Relaxed structures from a DFT study of these cases:
- an O vacancy near the interface of amorphous SiO2 on amorphous InGaZnO4
- an O vacancy with 2 N in place of 2 O beside it near the interface of amorphous SiO2 on amorphous InGaZnO4

They can include metastable forms and reference structures, such as a clean host or a free molecule. Learned potentials proposed many of the starting structures, and made any amorphous part.

A periodic cell (Ga20In20N2O147Si35Zn20, charge +4), relaxed in r2SCAN:
244
Lattice="11 0 0 0 11 0 0 0 26.3236" pbc="T T T"
O 6.905 4.528 0.025
Si 9.325 10.068 0.086
O 4.74 10.256 0.131
O 7.637 9.951 0.167
O 6.744 1.885 0.425
O 9.759 0.528 0.536
O 1.574 7.442 0.538
Zn 8.876 2.152 0.571
O 4.661 3.737 0.582
Zn 0.458 5.771 0.593
Ga 6.295 0.142 0.724
O 2.165 2.49 0.738
O 2.082 10.368 0.84
In 5.419 5.786 0.931
O 9.544 6.01 0.992
O 10.019 9.012 1.144
O 6.617 7.49 1.187
In 8.615 7.575 1.871
Ga 0.967 8.726 1.874
Zn 3.057 3.845 1.965
In 1.907 0.98 2.194
O 9.142 3.211 2.175
O 1.107 4.726 2.228
O 6.085 10.802 2.511
O 4.359 5.393 2.728
Zn 4.642 9.379 2.655
Ga 10.766 3.6 2.914
O 2.775 8.438 2.86
O 0.04 7.467 3.094
O 0.755 10.221 3.175
O 6.075 2.852 3.263
O 3.525 10.923 3.35
O 0.522 2.008 3.406
Zn 7.909 2.436 3.368
O 3.198 2.538 3.478
O 8.216 8.556 3.683
Ga 5.611 4.527 3.842
Zn 3.731 6.984 3.766
Zn 7.448 10.295 3.845
Zn 0.89 5.904 3.892
In 5.044 1.212 4.016
O 7.079 5.633 3.961
Ga 2.279 9.809 4.164
O 8.576 0.854 4.254
O 5.196 8.244 4.276
O 10.431 4.495 4.577
In 10.664 0.597 4.694
In 10.035 8.156 4.777
Zn 6.913 7.426 4.859
O 2.474 6.137 5.011
Ga 2.56 2.176 5.178
O 6.231 10.92 5.298
In 8.483 4.919 5.39
O 1.75 0.537 5.463
O 4.856 4.614 5.537
O 2.692 9.006 5.745
O 7.315 3.211 5.766
O 10.527 9.838 5.793
O 8.668 6.938 5.856
O 4.254 1.834 5.96
Zn 5.09 9.357 5.959
O 0.267 7.031 6.168
O 1.876 3.525 6.318
Ga 3.196 4.922 6.306
In 7.889 1.221 6.371
O 10.073 1.825 6.388
Zn 10.86 3.624 6.434
Ga 1.999 7.489 6.541
Ga 5.701 3.52 6.823
O 6.282 7.964 6.888
In 2.042 10.445 7.288
O 9.418 4.806 7.434
O 3.275 6.415 7.462
Ga 10.068 6.63 7.544
Zn 9.994 9.843 7.639
O 4.33 10.109 7.617
O 8.123 10.535 7.603
Ga 4.532 0.941 7.69
O 6.14 1.838 7.708
O 3.966 3.846 7.898
O 6.443 4.88 8.027
Zn 5.338 6.61 7.961
Ga 7.536 8.797 7.969
O 2.768 1.194 8.325
O 9.262 8.118 8.305
O 1.731 8.567 8.268
Zn 10.316 1.607 8.39
Ga 2.36 2.991 8.428
O 0.324 10.94 8.494
O 8.493 2.274 8.61
O 0.524 3.2 8.736
Ga 7.981 4.082 8.807
O 0.505 6.101 8.767
Ga 6.876 1.434 9.46
In 2.436 6.878 9.465
O 4.606 7.516 9.582
Ga 10.845 4.663 9.681
O 6.897 8.995 9.692
O 5.069 0.678 9.775
Zn 4.866 4.005 9.759
In 4.842 9.573 9.835
Zn 0.94 9.511 9.967
O 9.015 4.931 10.145
O 3.095 3.028 10.243
O 6.63 3.221 10.198
O 3.748 5.475 10.61
In 3.039 1.073 10.809
O 2.85 10.045 10.764
O 10.351 10.256 10.823
O 7.68 0.591 10.914
In 8.393 9.536 11.02
O 1.482 7.911 11.12
O 0.671 4.928 11.318
Ga 4.958 6.747 11.386
O 9.756 2.49 11.494
Zn 2.534 4.264 11.611
O 9.136 7.566 11.64
Ga 8.455 5.878 11.676
Ga 10.529 0.822 11.775
O 6.61 5.836 11.847
O 1.226 1.506 11.916
In 7.774 2.398 11.988
O 4.839 8.557 12.022
In 0.186 6.882 12.42
Zn 10.747 3.793 12.624
N 5.8 2.847 12.772
In 2.721 8.933 12.755
O 3.583 1.157 12.948
O 7.617 9.46 13.005
O 4.306 6.074 13.151
N 9.705 5.438 13.275
O 9.944 0.009 13.398
Si 5.056 1.425 13.459
O 2.357 4.315 13.5
O 5.924 0.111 13.592
In 5.833 4.796 13.611
O 1.981 7.027 13.619
Ga 5.768 9.141 13.572
Zn 8.605 7.975 13.75
O 10.512 8.387 13.796
O 1.402 10.277 13.828
In 1.712 1.551 13.978
Si 2.922 5.753 14.015
Zn 7.923 0.085 14.073
O 8.277 1.985 14.065
O 10.889 2.687 14.19
Si 10.861 9.901 14.2
O 5.488 2.65 14.444
O 6.593 7.754 14.538
O 4.056 9.218 14.49
Si 9.483 2.537 15.019
Si 9.643 5.416 15.046
O 6.478 5.221 15.41
O 8.663 6.686 15.446
O 9.019 4.004 15.507
O 3.424 5.701 15.544
Si 7.008 6.691 15.698
O 10.37 10.065 15.743
O 2.341 1.834 15.835
O 0.014 5.602 15.901
Si 4.059 9.6 16.099
O 5.366 10.56 16.216
O 9.755 1.564 16.265
O 7.88 10.801 16.365
O 2.747 10.373 16.611
Si 9.492 0.028 16.696
O 4.368 3.668 16.967
Si 3.53 5.043 17.03
O 4.321 8.329 17.027
Si 2.479 0.906 17.14
Si 6.477 0.153 17.217
O 6.662 7.157 17.18
O 6.246 1.747 17.341
O 1.999 4.812 17.52
Si 0.51 5.463 17.468
Si 4.918 2.502 17.939
Si 5.239 7.365 17.945
O 3.749 1.38 18.039
O 4.367 6.008 18.038
O 1.162 0.95 18.064
O 0.587 6.954 18.109
O 9.833 10.774 18.229
O 10.492 4.561 18.361
O 6.468 10.452 18.666
Si 10.883 0.748 19.028
O 10.043 2.107 19.251
O 5.709 8.021 19.35
O 5.324 3.102 19.381
O 2.599 8.079 19.488
Si 1.131 7.381 19.572
Si 10.308 3.633 19.69
Si 5.841 9.567 19.878
O 0.14 8.444 20.291
O 4.309 9.937 20.256
O 0.331 0.08 20.41
O 3.129 4.086 20.407
O 1.291 6.069 20.498
O 0.65 3.569 20.575
Si 4.702 3.867 20.654
O 9.112 4.168 20.674
Si 3.302 8.781 20.782
O 5.325 5.353 20.857
Si 1.754 4.626 21.038
Si 0.588 9.709 21.22
O 6.682 9.767 21.237
O 2.143 9.514 21.631
O 4.027 7.628 21.679
O 4.95 3.011 22.003
Si 5.005 6.397 22.051
Si 8.817 3.973 22.253
O 7.539 3.028 22.503
O 6.447 6.98 22.465
O 1.885 4.729 22.648
O 10.784 9.787 22.599
Si 6.722 10.37 22.759
O 6.052 0.836 22.857
O 8.885 8.024 22.874
Si 6.103 2.435 22.972
O 10.158 3.423 22.983
O 8.515 5.392 23.063
O 8.305 10.594 23.077
Si 7.831 6.875 23.241
O 4.346 5.549 23.298
Si 9.429 9.478 23.368
O 6.058 9.389 23.849
Si 2.901 5.029 23.856
O 5.797 2.885 24.514
Si 10.581 3.406 24.545
O 2.346 6.292 24.737
O 0.735 2.316 24.829
O 2.959 3.66 24.758
O 7.566 6.924 24.861
O 9.742 9.507 24.956
O 2.84 9.044 25.093
O 2.987 0.881 25.172
O 10.892 4.897 25.181
O 9.148 3.139 25.315
Si 2.25 2.341 25.428
In 8.707 5.257 25.598
In 6.161 8.432 25.628
Si 2.758 7.523 25.701
Si 3.145 10.427 25.918
Si 5.966 3.199 26.085
O 4.316 7.236 26.178

A periodic cell (Ga20In20N2O147Si35Zn20, charge +4), relaxed in r2SCAN:
244
Lattice="11 0 0 0 11 0 0 0 26.3236" pbc="T T T"
Si 9.317 10.059 0.099
O 7.63 9.949 0.194
O 4.735 10.247 0.159
O 9.776 0.518 0.517
O 6.756 1.87 0.451
O 1.565 7.45 0.529
Zn 8.872 2.124 0.551
O 4.675 3.716 0.609
Zn 0.475 5.769 0.553
Ga 6.286 0.132 0.754
O 2.171 2.492 0.754
In 5.415 5.772 0.914
O 2.07 10.374 0.864
O 9.559 5.992 0.972
O 6.619 7.467 1.168
O 10.014 9.015 1.163
In 8.616 7.545 1.85
Ga 0.94 8.729 1.861
Zn 3.047 3.85 1.981
O 9.114 3.24 2.107
In 1.925 0.994 2.213
O 1.112 4.74 2.189
O 6.073 10.795 2.54
O 4.334 5.397 2.702
Zn 4.651 9.369 2.679
Ga 10.744 3.624 2.834
O 2.767 8.434 2.837
O 0.001 7.492 3.081
O 6.018 2.839 3.226
O 0.725 10.204 3.22
O 0.466 2.013 3.331
Zn 7.867 2.51 3.31
O 3.526 10.916 3.379
O 3.171 2.505 3.474
O 8.162 8.538 3.627
Zn 3.722 6.977 3.75
Ga 5.581 4.52 3.817
Zn 0.858 5.929 3.847
Zn 7.497 10.314 3.82
O 7.055 5.621 3.913
In 5.053 1.194 4.058
Ga 2.284 9.78 4.134
O 8.55 0.932 4.166
O 5.169 8.24 4.314
O 10.371 4.55 4.455
In 10.627 0.614 4.634
In 9.97 8.224 4.737
Zn 6.89 7.413 4.813
O 2.434 6.168 4.974
Ga 2.543 2.168 5.19
O 6.306 10.907 5.333
In 8.428 4.91 5.374
O 1.656 0.562 5.49
O 4.811 4.592 5.484
O 7.28 3.184 5.689
O 2.644 9.056 5.742
O 9.917 9.996 5.747
O 8.643 6.933 5.835
O 4.212 1.762 5.983
Zn 5.142 9.347 5.995
O 0.246 7.195 6.1
O 1.816 3.569 6.166
Zn 10.877 3.672 6.227
In 7.882 1.197 6.302
O 10.046 1.868 6.326
Ga 3.148 4.925 6.269
Ga 1.998 7.513 6.476
Ga 5.655 3.534 6.817
O 6.253 7.979 7.014
O 9.556 4.777 7.29
In 2.103 10.515 7.3
O 3.206 6.444 7.425
Ga 10.03 6.655 7.402
O 4.273 10.123 7.593
O 6.179 1.865 7.674
Zn 9.942 9.936 7.662
Ga 4.597 0.936 7.752
O 3.931 3.938 7.789
O 6.539 4.9 7.842
Zn 5.277 6.512 7.992
O 7.875 10.623 8.012
Ga 7.533 8.732 8.086
O 9.301 8.175 8.22
Zn 10.496 1.747 8.275
O 1.678 8.652 8.253
O 0.333 0.009 8.408
O 2.85 1.272 8.472
O 8.622 2.256 8.515
Ga 2.537 3.112 8.612
Ga 7.907 3.985 8.727
O 0.416 6.195 8.705
O 0.679 3.264 8.87
Ga 7.118 1.102 9.274
In 2.292 6.972 9.415
Ga 10.719 4.751 9.546
O 4.498 7.488 9.545
O 5.263 0.475 9.701
O 8.85 5.154 9.84
In 4.726 9.483 9.816
O 7.174 8.331 9.916
Zn 0.904 9.577 9.925
O 6.851 2.979 10.085
O 3.363 3.102 10.398
Ga 7.779 6.54 10.585
O 2.819 10.059 10.704
In 3.016 1.084 10.798
Zn 5.223 3.771 10.779
O 3.193 5.731 10.805
O 10.392 10.335 10.84
O 7.782 0.457 10.905
O 6.218 5.669 11.029
O 1.323 8.014 11.131
In 8.508 9.51 11.186
O 0.392 4.905 11.289
Ga 4.693 6.652 11.416
O 9.653 2.504 11.51
Zn 2.235 4.24 11.539
O 8.966 7.377 11.713
Ga 10.564 0.889 11.829
O 1.222 1.69 11.872
In 7.667 2.256 11.993
O 4.744 8.474 12.033
In 0.132 6.872 12.396
N 5.693 2.805 12.537
Zn 10.396 3.868 12.597
In 2.652 8.965 12.741
O 3.534 1.011 12.856
O 7.612 9.424 13.107
O 4.408 5.726 13.194
O 9.87 0.068 13.396
Si 4.98 1.443 13.427
O 5.919 0.14 13.513
O 2.301 4.18 13.49
O 2.056 6.923 13.525
Ga 5.747 9.108 13.544
N 10.007 5.445 13.571
Zn 8.534 7.785 13.684
O 10.41 8.426 13.673
O 1.337 10.278 13.725
In 1.857 1.961 13.913
Si 2.938 5.639 13.961
O 8.165 2.06 14.15
O 10.783 2.741 14.11
Si 10.814 9.919 14.132
Zn 7.845 0.1 14.157
In 5.429 4.166 14.235
O 6.537 7.553 14.368
O 4.069 9.21 14.482
O 4.71 2.31 14.771
Si 9.443 2.55 15.054
Si 9.73 5.412 15.279
O 6.543 5.105 15.526
O 3.404 5.535 15.519
O 8.64 6.642 15.464
Si 6.96 6.628 15.632
O 9.092 3.992 15.693
O 10.364 10.016 15.7
O 2.118 1.997 15.893
O 0.059 5.674 16.129
Si 4.056 9.664 16.066
O 9.818 1.523 16.227
O 5.418 10.538 16.212
O 7.905 10.817 16.367
O 2.755 10.514 16.463
Si 9.532 10.994 16.672
O 4.438 3.727 17.036
O 6.571 7.276 17.038
Si 2.446 0.984 17.107
Si 3.531 5.055 17.083
O 4.205 8.427 17.07
Si 6.502 0.159 17.224
O 6.273 1.754 17.358
O 2.04 4.821 17.652
Si 0.557 5.479 17.665
Si 5.202 7.458 17.9
O 3.741 1.426 17.983
Si 4.948 2.504 17.963
O 4.36 6.087 18.008
O 1.189 0.928 18.109
O 9.871 10.743 18.208
O 0.618 6.97 18.278
O 10.521 4.552 18.487
O 6.493 10.482 18.682
Si 10.895 0.711 19.046
O 10.051 2.068 19.277
O 5.729 8.054 19.309
O 5.341 3.064 19.424
O 2.631 8.089 19.608
Si 1.181 7.371 19.733
Si 10.307 3.579 19.77
Si 5.876 9.58 19.888
O 4.354 9.962 20.299
O 0.333 0.041 20.429
O 3.117 3.984 20.424
O 0.186 8.404 20.476
O 1.357 6.021 20.592
O 0.642 3.516 20.662
Si 4.696 3.837 20.684
O 9.089 4.112 20.715
O 5.255 5.351 20.862
Si 3.351 8.826 20.87
Si 1.775 4.553 21.098
O 6.733 9.743 21.238
Si 0.63 9.727 21.316
O 2.197 9.581 21.71
O 4.085 7.672 21.757
O 4.959 3.008 22.043
Si 5.024 6.395 22.078
Si 8.82 3.944 22.301
O 6.5 6.927 22.434
O 7.538 3.016 22.572
O 1.932 4.653 22.7
O 10.82 9.836 22.688
O 6.058 0.807 22.84
Si 6.741 10.345 22.765
O 8.92 8.019 22.865
Si 6.102 2.401 23.003
O 10.174 3.388 22.994
O 8.556 5.379 23.095
O 8.318 10.586 23.099
Si 7.867 6.869 23.242
O 4.377 5.554 23.337
Si 9.441 9.472 23.394
O 6.07 9.359 23.841
Si 2.936 5.021 23.896
O 5.775 2.817 24.546
Si 10.606 3.391 24.552
O 2.35 6.296 24.736
O 0.768 2.312 24.832
O 2.998 3.667 24.815
O 7.586 6.926 24.857
O 9.718 9.455 24.985
O 2.836 9.053 25.107
O 3.006 0.88 25.197
O 10.911 4.887 25.167
O 9.168 3.126 25.313
Si 2.273 2.341 25.452
In 8.713 5.236 25.585
In 6.168 8.426 25.627
Si 2.759 7.529 25.705
Si 3.143 10.427 25.945
Si 5.969 3.175 26.104
O 4.314 7.235 26.176
O 6.902 4.515 26.32

A periodic cell (Ga20In20N2O147Si35Zn20, charge +4), relaxed in r2SCAN:
244
Lattice="11 0 0 0 11 0 0 0 26.3236" pbc="T T T"
Si 9.434 10.065 0.018
O 6.871 4.489 0.175
O 7.768 10.027 0.174
Zn 8.801 2.035 0.346
O 6.741 1.84 0.446
O 4.59 10.272 0.394
O 9.971 0.527 0.535
Zn 0.533 5.709 0.483
O 1.661 7.35 0.626
Ga 6.28 0.066 0.71
O 1.899 2.402 0.683
O 4.633 3.627 0.757
O 1.883 10.266 0.794
O 9.65 5.938 1.046
O 10.155 8.987 1.01
O 6.781 7.45 1.133
In 5.508 5.782 1.185
In 0.813 0.844 1.64
In 8.8 7.587 1.813
O 9.222 3.167 1.893
Zn 2.913 3.664 1.911
Ga 0.984 8.675 1.88
O 1.106 4.73 2.208
O 6.113 10.858 2.518
Zn 4.491 9.566 2.564
O 4.161 5.508 2.732
Ga 10.71 3.658 2.829
O 2.668 8.594 2.879
Zn 7.898 2.524 3.009
O 10.953 7.515 3.13
O 0.554 10.303 3.157
O 0.528 2.08 3.334
O 3.518 0.058 3.456
O 8.225 8.641 3.487
O 6.214 2.846 3.673
O 3.521 3.004 3.672
O 6.782 5.494 3.653
Zn 7.583 10.397 3.733
Zn 0.862 5.945 3.804
Zn 3.598 7.107 3.754
Ga 5.178 4.385 3.853
O 8.577 1.063 4.111
In 5.093 1.177 4.053
Ga 2.157 10.05 4.11
O 5.113 8.324 4.185
Zn 6.806 7.404 4.34
O 10.266 4.507 4.481
In 10.609 0.729 4.733
In 9.892 8.188 4.833
O 2.353 6.239 5.04
Ga 2.579 2.267 5.078
In 8.271 4.975 5.088
O 6.379 10.933 5.299
O 1.666 0.699 5.449
O 8.34 6.95 5.538
O 4.82 4.76 5.65
O 2.085 9.095 5.661
O 9.884 10.029 5.726
Zn 5.244 9.331 5.871
O 4.286 1.92 6.002
In 7.816 1.234 6.204
O 1.771 3.582 6.183
O 7.36 3.473 6.311
Ga 3.074 4.988 6.298
O 0.093 7.084 6.274
O 9.861 1.951 6.428
Zn 10.773 3.73 6.364
Ga 1.866 7.537 6.567
Ga 5.436 3.413 6.832
O 6.212 8.052 7.081
O 4.165 10.116 7.246
In 2.028 10.486 7.27
O 9.355 4.953 7.416
O 3.182 6.469 7.497
Zn 9.986 9.909 7.642
Ga 4.581 0.815 7.679
O 6.136 1.812 7.757
O 3.752 3.862 7.835
Ga 10.122 6.654 7.774
O 7.954 10.725 7.894
Zn 5.272 6.658 7.986
Ga 7.482 8.829 8.091
Ga 7.917 4.03 8.165
O 9.222 8.204 8.222
O 0.3 0.054 8.341
O 1.714 8.572 8.341
O 2.854 1.152 8.403
Zn 10.259 1.671 8.386
Ga 2.245 2.901 8.417
O 6.177 4.749 8.382
O 0.433 3.266 8.59
O 8.371 2.385 8.986
O 0.437 6.053 8.95
Ga 7.119 0.796 9.238
In 2.428 6.867 9.537
O 5.268 0.372 9.634
Zn 4.631 4.217 9.576
O 4.69 7.418 9.732
Ga 10.794 4.531 9.84
O 7.054 9.025 9.873
Zn 1.15 9.481 10.047
O 2.952 3.035 10.181
In 4.989 9.39 10.226
O 8.923 4.642 10.371
O 3.7 5.465 10.739
In 3.295 1.09 10.811
O 10.535 10.248 10.752
O 5.377 2.651 10.941
O 3.047 10.043 10.914
O 7.841 0.626 10.989
In 8.746 9.223 11.07
O 10.383 2.498 11.201
O 9.477 7.301 11.17
O 1.66 7.911 11.23
In 8.374 2.706 11.253
O 0.755 4.943 11.366
Ga 5.009 6.59 11.576
Ga 10.888 0.794 11.696
Zn 2.532 4.172 11.654
N 6.212 2.395 11.813
Ga 8.565 5.876 11.812
O 1.571 1.344 12.028
O 6.711 5.697 12.024
O 4.974 8.413 12.23
In 0.27 6.848 12.416
Zn 10.873 3.861 12.749
O 3.936 1.327 12.87
In 2.8 8.883 12.925
O 7.767 9.301 12.94
Zn 8.093 0.286 13.129
O 10.105 0.098 13.253
N 9.762 5.478 13.345
O 4.434 5.812 13.264
Si 5.434 1.538 13.357
O 8.463 2.224 13.473
O 10.506 8.452 13.55
O 6.176 0.15 13.645
O 2.403 4.155 13.568
O 2.096 6.882 13.647
Ga 5.936 9.198 13.725
In 6.11 4.711 13.859
In 2.032 1.829 13.986
O 1.473 10.206 13.966
Si 3.008 5.604 14.089
Si 10.898 9.926 14.088
O 0.006 2.644 14.21
O 5.688 2.801 14.267
Zn 8.746 8.359 14.425
O 4.178 9.288 14.576
Si 9.465 2.508 14.756
O 6.811 8.09 14.968
Si 9.652 5.373 15.084
O 8.965 3.932 15.388
O 9.984 9.87 15.483
O 6.393 5.462 15.636
O 3.428 5.62 15.629
O 8.732 6.649 15.648
O 2.734 1.872 15.806
O 9.447 1.393 15.909
O 0.042 5.467 15.928
Si 7.095 6.83 15.983
Si 4.128 9.662 16.198
O 5.37 10.677 16.357
Si 9.373 10.936 16.594
O 2.792 10.405 16.714
O 7.83 10.6 16.836
Si 2.658 0.99 17.141
O 4.487 3.709 17.101
Si 3.578 5.035 17.137
O 4.406 8.364 17.09
Si 6.444 0.166 17.46
O 6.363 1.784 17.536
Si 0.538 5.36 17.497
O 6.745 7.211 17.492
O 2.043 4.758 17.601
O 1.283 1.246 17.933
O 10.195 10.726 17.937
Si 5.02 2.542 18.077
O 4.356 6.059 18.131
O 0.557 6.856 18.136
Si 5.238 7.411 18.103
O 3.861 1.407 18.151
O 10.515 4.431 18.345
Si 0.07 0.738 18.853
O 6.21 10.543 18.93
O 10.085 1.967 19.207
O 5.355 3.16 19.529
O 5.557 8.067 19.546
Si 1.016 7.31 19.62
O 2.497 7.992 19.617
Si 10.317 3.495 19.662
Si 5.628 9.607 20.104
O 0.594 10.975 20.161
O 10.988 8.397 20.251
O 3.115 4.207 20.456
O 4.087 9.915 20.495
O 0.648 3.486 20.583
O 9.046 3.987 20.558
O 1.106 6.019 20.589
Si 4.674 3.935 20.756
Si 3.133 8.691 20.949
O 5.354 5.394 21
Si 1.686 4.6 21.085
Si 0.473 9.688 21.123
O 6.469 9.767 21.469
O 3.902 7.569 21.847
O 1.907 9.322 21.791
O 4.834 3.063 22.113
Si 8.734 3.953 22.141
Si 4.958 6.404 22.199
O 10.481 10.038 22.327
O 7.443 3.054 22.514
O 1.845 4.675 22.704
O 8.479 5.453 22.744
O 6.34 7.071 22.705
O 10.092 3.445 22.88
O 8.804 8.109 22.877
O 5.894 0.896 22.999
Si 6.539 10.421 22.96
Si 6.015 2.494 23.05
Si 7.853 6.858 23.205
Si 9.321 9.59 23.311
O 8.116 10.648 23.265
O 4.317 5.492 23.406
Si 2.866 4.961 23.915
O 5.869 9.536 24.137
Si 10.512 3.385 24.433
O 5.761 2.964 24.6
O 0.651 2.255 24.696
O 2.915 3.578 24.805
O 2.338 6.206 24.84
O 7.724 6.8 24.85
O 9.852 9.63 24.852
O 2.889 0.798 25.201
O 9.05 3.094 25.155
O 10.851 4.822 25.15
O 2.9 8.954 25.173
Si 2.136 2.264 25.378
In 6.236 8.226 25.593
In 8.709 5.148 25.743
Si 2.833 7.432 25.782
Si 3.075 10.365 25.986
Si 5.91 3.185 26.184
O 4.396 7.129 26.234

A periodic cell (Ga20In20N2O147Si35Zn20, charge +4), relaxed in r2SCAN:
244
Lattice="11 0 0 0 11 0 0 0 26.3236" pbc="T T T"
O 6.905 4.547 0.092
Si 9.435 10.101 0.068
O 7.773 10.1 0.212
O 4.723 10.28 0.217
Zn 8.844 2.073 0.316
Zn 0.564 5.759 0.439
O 10.022 0.568 0.489
O 6.789 1.899 0.48
O 1.68 7.414 0.567
O 2.004 2.433 0.656
O 4.683 3.676 0.735
Ga 6.299 0.139 0.753
O 2 10.315 0.752
O 9.671 5.991 0.945
O 6.79 7.498 1.129
O 10.162 9.051 1.075
In 5.543 5.815 1.163
In 0.892 0.868 1.57
O 9.183 3.24 1.83
In 8.811 7.596 1.781
Zn 2.944 3.722 1.914
Ga 1.011 8.693 1.87
O 1.121 4.76 2.134
O 6.092 10.859 2.537
Ga 10.709 3.685 2.713
O 4.174 5.518 2.697
Zn 4.545 9.552 2.659
Zn 7.873 2.565 2.95
O 2.703 8.613 2.859
O 10.963 7.523 3.071
O 0.6 10.327 3.088
O 0.499 2.097 3.225
O 3.551 0.076 3.463
O 8.201 8.649 3.453
O 6.178 2.865 3.596
O 6.769 5.509 3.649
O 3.5 3.034 3.683
Zn 3.596 7.1 3.732
Zn 7.594 10.419 3.743
Zn 0.834 5.941 3.777
Ga 5.16 4.4 3.859
O 8.562 1.103 4.043
In 5.096 1.211 4.108
Ga 2.174 10.085 4.088
O 5.114 8.319 4.22
O 10.258 4.539 4.342
Zn 6.81 7.409 4.338
In 10.603 0.736 4.618
In 9.885 8.212 4.752
O 2.346 6.223 4.978
Ga 2.592 2.286 5.107
In 8.27 4.973 5.065
O 6.411 10.976 5.319
O 1.643 0.724 5.404
O 8.349 6.968 5.528
O 1.976 9.119 5.61
O 9.843 10.056 5.629
O 4.775 4.761 5.657
Zn 5.277 9.36 5.893
O 4.257 1.948 6.042
Zn 10.777 3.693 6.145
O 0.087 7.07 6.111
In 7.848 1.313 6.179
O 7.31 3.446 6.238
O 1.738 3.591 6.182
O 9.928 1.917 6.33
Ga 3.03 4.988 6.296
Ga 1.833 7.541 6.475
Ga 5.421 3.452 6.878
O 9.405 4.859 7.096
O 6.16 8.056 7.12
O 4.071 10.157 7.133
In 1.955 10.503 7.229
O 3.119 6.506 7.423
Ga 10.065 6.581 7.543
Zn 9.872 9.911 7.533
Ga 4.545 0.782 7.755
O 6.052 1.849 7.816
O 3.697 3.92 7.915
Zn 5.165 6.632 7.926
O 7.899 10.593 7.887
O 9.237 8.118 8.147
Ga 7.49 8.734 8.119
Ga 7.972 4.068 8.154
Zn 10.26 1.678 8.329
O 6.157 4.761 8.272
O 1.602 8.601 8.282
O 0.207 10.987 8.343
O 2.783 1.118 8.456
Ga 2.266 2.912 8.53
O 8.418 2.321 8.72
O 0.449 3.192 8.803
O 0.424 6.08 8.762
Ga 7.16 0.858 9.119
O 5.341 0.198 9.54
In 2.333 6.931 9.465
O 8.796 5.132 9.615
O 4.478 7.404 9.636
Zn 4.713 4.208 9.675
Ga 10.667 4.67 9.665
Zn 0.717 9.403 9.863
O 7.128 8.402 9.964
In 5.006 9.29 10.21
O 3.08 2.921 10.28
Ga 7.85 6.515 10.501
O 3.401 5.444 10.715
O 7.817 0.377 10.78
In 2.922 0.957 10.847
O 10.411 10.313 10.878
O 3.097 9.959 10.968
N 5.86 3.219 11.233
O 6.425 5.662 11.227
O 1.39 7.924 11.15
O 0.42 4.865 11.327
In 8.546 9.497 11.402
O 9.626 2.501 11.508
Ga 4.785 6.405 11.52
O 9.04 7.419 11.543
Zn 2.205 4.085 11.551
Ga 10.547 0.895 11.839
O 1.226 1.592 11.935
In 7.714 2.06 12.021
O 4.982 3.015 12.094
O 4.831 8.176 12.181
In 0.184 6.788 12.442
Zn 10.231 3.958 12.687
In 2.66 8.901 12.793
O 6.223 0.828 12.99
O 3.556 1.117 13.002
O 4.492 5.582 13.343
O 7.411 9.408 13.273
O 9.758 10.98 13.339
Si 4.976 1.689 13.42
O 2.284 4.154 13.516
N 9.847 5.608 13.634
O 2.151 6.878 13.553
Zn 8.639 7.268 13.562
O 10.323 8.394 13.591
Ga 5.839 8.553 13.713
O 1.29 10.19 13.73
In 1.775 1.978 13.985
Si 2.959 5.555 13.998
O 10.787 2.641 14.068
Si 10.743 9.858 14.092
Zn 7.765 0.097 14.241
O 8.193 2.069 14.202
O 6.818 7.138 14.453
O 4.246 9.144 14.528
O 5.023 2.541 14.727
In 5.408 4.462 14.959
Si 9.512 2.536 15.071
Si 9.861 5.427 15.322
O 3.448 5.505 15.593
O 9.242 3.982 15.725
O 10.333 9.972 15.667
O 2.215 2.152 15.918
O 8.9 6.63 15.95
Si 7.281 6.624 15.974
O 0.292 5.58 16.075
Si 4.163 9.776 16.059
O 5.508 10.694 16.118
O 9.88 1.494 16.241
O 6.769 5.13 16.166
O 2.848 10.647 16.31
O 7.942 10.846 16.427
Si 9.584 10.973 16.677
Si 2.51 1.074 17.058
O 4.5 3.813 17.115
O 6.638 7.609 17.056
Si 6.547 0.238 17.246
Si 3.565 5.143 17.214
O 4.269 8.647 17.19
O 6.336 1.836 17.404
Si 0.603 5.502 17.661
O 2.118 4.907 17.823
Si 5.274 7.629 17.946
O 3.805 1.465 17.977
Si 5.001 2.541 18.029
O 4.468 6.229 17.976
O 1.272 0.906 18.059
O 9.964 10.708 18.202
O 0.6 7 18.266
O 10.555 4.563 18.442
O 6.43 10.546 18.692
Si 10.986 0.711 19.002
O 10.132 2.063 19.213
O 5.774 8.122 19.398
O 5.353 3.085 19.496
O 2.621 8.095 19.611
Si 10.347 3.575 19.713
Si 1.152 7.407 19.726
Si 5.858 9.666 19.945
O 4.318 9.992 20.325
O 0.445 0.089 20.399
O 3.156 4.116 20.45
O 0.167 8.465 20.445
O 0.682 3.553 20.614
O 9.08 4.07 20.61
O 1.302 6.074 20.621
Si 4.719 3.888 20.746
O 5.356 5.373 20.901
Si 3.341 8.823 20.881
Si 1.771 4.614 21.104
Si 0.648 9.769 21.294
O 6.701 9.864 21.293
O 2.189 9.549 21.744
O 4.09 7.67 21.75
O 4.926 3.042 22.104
Si 5.06 6.426 22.1
Si 8.814 3.978 22.201
O 7.515 3.084 22.535
O 6.497 7.018 22.503
O 10.806 9.935 22.634
O 1.932 4.683 22.711
O 8.921 8.102 22.841
Si 6.74 10.423 22.838
O 6.048 0.877 22.949
O 10.184 3.425 22.867
O 8.597 5.443 22.914
Si 6.104 2.475 23.053
O 8.322 10.673 23.123
Si 7.925 6.895 23.205
O 4.395 5.558 23.329
Si 9.448 9.552 23.359
Si 2.966 5.011 23.899
O 6.102 9.432 23.931
Si 10.6 3.412 24.427
O 5.811 2.916 24.597
O 0.753 2.299 24.686
O 3.026 3.631 24.788
O 2.422 6.257 24.799
O 7.699 6.893 24.83
O 9.79 9.542 24.937
O 2.987 0.85 25.145
O 9.129 3.127 25.129
O 10.923 4.865 25.104
O 2.957 8.999 25.105
Si 2.243 2.315 25.356
In 8.739 5.2 25.636
In 6.241 8.353 25.616
Si 2.878 7.492 25.75
Si 3.163 10.409 25.919
Si 5.957 3.224 26.172
O 4.43 7.193 26.227
